Relaxed structures: BaHAt

Films of BaHAt with (100) faces were cut to different thicknesses. Each has the bulk's composition, and bare surfaces. Indices refer to the conventional cell of the ordered crystal (P4/nmm). The in-plane lattice was held at the bulk's, and all atoms relaxed.

The (100) surface of BaHAt (P4/nmm), 7.1 Å film, relaxed in HSE06:
9
Lattice="4.7672 0 0 0 8.1664 0 0 0 17.7231" pbc="T T F"
At 2.384 5.61 6.206
Ba 2.384 1.08 6.677
H 0 0.195 6.833
At 0 2.864 8.862
Ba 0 6.542 8.862
H 2.384 8.043 8.862
H 0 0.195 10.89
Ba 2.384 1.08 11.046
At 2.384 5.61 11.517

The (100) surface of BaHAt (P4/nmm), 7.1 Å film, relaxed in PBEsol:
9
Lattice="4.723 0 0 0 7.7714 0 0 0 17.7231" pbc="T T F"
At 2.362 5.194 6.298
Ba 2.362 1.137 6.662
H 0 0.19 6.777
At 0 2.691 8.862
Ba 0 6.279 8.862
H 2.362 7.697 8.862
H 0 0.19 10.946
Ba 2.362 1.137 11.061
At 2.362 5.194 11.425

The (100) surface of BaHAt (P4/nmm), 7.1 Å film, relaxed in r2SCAN:
9
Lattice="4.791 0 0 0 8.1039 0 0 0 17.7231" pbc="T T F"
At 2.396 5.497 6.22
Ba 2.396 1.113 6.659
H 0 0.202 6.792
At 0 2.841 8.862
Ba 0 6.51 8.862
H 2.396 8.003 8.862
H 0 0.202 10.931
Ba 2.396 1.113 11.064
At 2.396 5.497 11.503

The (100) surface of BaHAt (P4/nmm), 9.4 Å film, relaxed in HSE06:
12
Lattice="4.7672 0 0 0 8.1664 0 0 0 20.0846" pbc="T T F"
At 2.384 5.34 6.261
H 0 0.531 6.591
Ba 2.384 1.638 6.746
Ba 0 6.893 8.626
H 2.384 0.07 8.804
At 0 2.79 9.102
At 2.384 5.376 10.982
H 0 8.097 11.28
Ba 2.384 1.273 11.459
Ba 0 6.528 13.338
H 2.384 7.636 13.494
At 0 2.826 13.823

The (100) surface of BaHAt (P4/nmm), 9.4 Å film, relaxed in PBEsol:
12
Lattice="4.723 0 0 0 7.7714 0 0 0 20.0846" pbc="T T F"
At 2.362 5.218 6.295
H 0 0.389 6.676
Ba 2.362 1.408 6.718
Ba 0 6.491 8.723
H 2.362 0.051 8.875
At 0 2.703 8.992
At 2.362 5.068 11.093
H 0 7.721 11.21
Ba 2.362 1.281 11.362
Ba 0 6.364 13.366
H 2.362 7.382 13.409
At 0 2.554 13.789

The (100) surface of BaHAt (P4/nmm), 9.4 Å film, relaxed in r2SCAN:
12
Lattice="4.791 0 0 0 8.1039 0 0 0 20.0846" pbc="T T F"
At 2.396 5.336 6.238
H 0 0.463 6.59
Ba 2.396 1.544 6.706
Ba 0 6.796 8.649
H 2.396 0.05 8.815
At 0 2.789 9.041
At 2.396 5.315 11.044
H 0 8.053 11.27
Ba 2.396 1.308 11.435
Ba 0 6.56 13.378
H 2.396 7.641 13.494
At 0 2.768 13.846

The (100) surface of BaHAt (P4/nmm), 11.8 Å film, relaxed in HSE06:
15
Lattice="4.7672 0 0 0 8.1664 0 0 0 22.4462" pbc="T T F"
At 2.384 5.239 6.233
H 0 0.379 6.65
Ba 2.384 1.482 6.721
Ba 0 6.67 8.668
H 2.384 8.089 8.753
At 0 2.809 9.041
Ba 2.384 1.042 11.223
At 2.384 5.479 11.223
H 0 8.028 11.223
At 0 2.809 13.405
H 2.384 8.089 13.693
Ba 0 6.67 13.778
Ba 2.384 1.482 15.725
H 0 0.379 15.796
At 2.384 5.239 16.214

The (100) surface of BaHAt (P4/nmm), 11.8 Å film, relaxed in PBEsol:
15
Lattice="4.723 0 0 0 7.7714 0 0 0 22.4462" pbc="T T F"
At 2.362 5.13 6.294
H 0 0.287 6.708
Ba 2.362 1.299 6.7
Ba 0 6.362 8.758
H 2.362 7.712 8.829
At 0 2.661 8.975
Ba 2.362 1.105 11.223
At 2.362 5.126 11.223
H 0 7.663 11.223
At 0 2.661 13.471
H 2.362 7.712 13.617
Ba 0 6.362 13.688
H 0 0.287 15.738
Ba 2.362 1.299 15.746
At 2.362 5.13 16.152

The (100) surface of BaHAt (P4/nmm), 11.8 Å film, relaxed in r2SCAN:
15
Lattice="4.791 0 0 0 8.1039 0 0 0 22.4462" pbc="T T F"
At 2.396 5.257 6.209
H 0 0.347 6.626
Ba 2.396 1.421 6.677
Ba 0 6.622 8.677
H 2.396 8.033 8.758
At 0 2.785 8.996
Ba 2.396 1.074 11.223
At 2.396 5.41 11.223
H 0 7.983 11.223
At 0 2.785 13.45
H 2.396 8.033 13.688
Ba 0 6.622 13.769
H 0 0.347 15.821
Ba 2.396 1.421 15.769
At 2.396 5.257 16.237

The (100) surface of BaHAt (P4/nmm), 14.2 Å film, relaxed in HSE06:
18
Lattice="4.7672 0 0 0 8.1664 0 0 0 24.8077" pbc="T T F"
At 2.384 5.375 6.219
H 0 0.533 6.641
Ba 2.384 1.636 6.726
Ba 0 6.821 8.646
H 2.384 0.073 8.762
At 0 2.951 9.049
H 0 8.165 11.123
At 2.384 5.54 11.189
Ba 2.384 1.235 11.253
At 0 2.626 13.618
Ba 0 6.932 13.555
H 2.384 0.002 13.684
At 2.384 5.215 15.759
H 0 8.094 16.046
Ba 2.384 1.346 16.162
Ba 0 6.53 18.081
H 2.384 7.634 18.166
At 0 2.791 18.589

The (100) surface of BaHAt (P4/nmm), 14.2 Å film, relaxed in PBEsol:
18
Lattice="4.723 0 0 0 7.7714 0 0 0 24.8077" pbc="T T F"
At 2.362 5.232 6.29
H 0 0.392 6.706
Ba 2.362 1.405 6.708
Ba 0 6.466 8.748
H 2.362 0.045 8.845
At 0 2.76 8.98
At 2.362 5.176 11.213
H 0 7.767 11.172
Ba 2.362 1.239 11.258
Ba 0 6.532 13.55
H 2.362 0.004 13.636
At 0 2.596 13.595
At 2.362 5.012 15.828
H 0 7.726 15.963
Ba 2.362 1.305 16.06
Ba 0 6.367 18.099
H 2.362 7.38 18.102
At 0 2.54 18.518

The (100) surface of BaHAt (P4/nmm), 14.2 Å film, relaxed in r2SCAN:
18
Lattice="4.791 0 0 0 8.1039 0 0 0 24.8077" pbc="T T F"
At 2.396 5.372 6.191
H 0 0.465 6.613
Ba 2.396 1.536 6.671
Ba 0 6.74 8.656
H 2.396 0.051 8.764
At 0 2.903 8.984
H 0 8.098 11.132
Ba 2.396 1.245 11.241
At 2.396 5.452 11.198
At 0 2.652 13.61
Ba 0 6.859 13.567
H 2.396 0.006 13.676
At 2.396 5.201 15.824
H 0 8.053 16.044
Ba 2.396 1.364 16.151
Ba 0 6.568 18.137
H 2.396 7.639 18.195
At 0 2.732 18.617
